Relaxed surfaces of AlZnNO (P41212)

Miller indices refer to the conventional cell with roughly a = 5.8 Å, c = 8.4 Å. A slab's termination, or an adsorbate's site, needn't be the most stable one. Unless it was free, the lattice is the bulk crystal's, which may come from another functional.

A (001) slab (16 Al, 16 N, 16 O and 16 Zn atoms), relaxed in r2SCAN with the first 32 atoms held:
64
Lattice="5.7834 0 0 0 5.7834 0 0 0 29.6101" pbc="T T F"
O 4.3 0.176 11.335
Zn 0.044 4.305 11.339
N 4.308 2.877 11.419
Al 2.846 1.463 11.453
N 1.416 0.014 11.643
Al 5.738 1.429 11.609
O 1.408 2.715 11.727
Zn 2.936 4.37 11.723
O 2.715 1.408 13.518
Zn 4.37 2.936 13.522
N 0.014 1.416 13.602
Al 1.429 5.738 13.636
Al 1.463 2.846 13.792
N 2.877 4.308 13.825
Zn 4.305 0.044 13.905
O 0.176 4.3 13.909
Zn 5.739 1.479 15.705
O 1.484 5.607 15.701
N 1.476 2.906 15.785
Al 2.938 4.32 15.818
Al 0.046 4.355 15.975
N 4.367 5.769 16.008
Zn 2.848 1.413 16.088
O 4.375 3.068 16.092
Zn 1.413 2.848 17.887
O 3.068 4.375 17.883
Al 4.355 0.046 18.001
N 5.769 4.367 17.967
N 2.906 1.476 18.191
Al 4.32 2.938 18.157
O 5.607 1.484 18.275
Zn 1.479 5.739 18.271
Zn 5.573 1.902 6.45
O 4.44 3.561 6.407
Zn 2.746 0.856 6.616
O 1.521 5.062 6.579
N 1.611 2.362 6.673
Al 2.722 3.788 6.894
N 4.536 0.459 7.112
Al 5.605 4.746 7.095
Zn 1.482 2.263 8.67
O 2.957 3.971 8.74
Al 4.461 0.316 9.053
N 5.596 4.509 9.052
N 2.911 1.27 9.508
Al 4.333 3.019 9.513
Zn 1.626 5.413 9.503
O 5.617 1.658 9.567
O 4.126 0.166 20.043
Al 2.764 1.451 20.097
N 4.514 2.872 20.102
Zn 0.371 4.158 20.107
N 1.275 0.187 20.558
Al 5.467 1.323 20.557
O 1.812 2.826 20.87
Zn 3.521 4.301 20.94
Al 1.037 0.178 22.515
N 5.325 1.247 22.498
Al 1.996 3.061 22.716
N 3.422 4.172 22.938
Zn 4.927 3.038 22.995
O 0.721 4.263 23.031
Zn 3.882 0.21 23.16
O 2.223 1.344 23.203
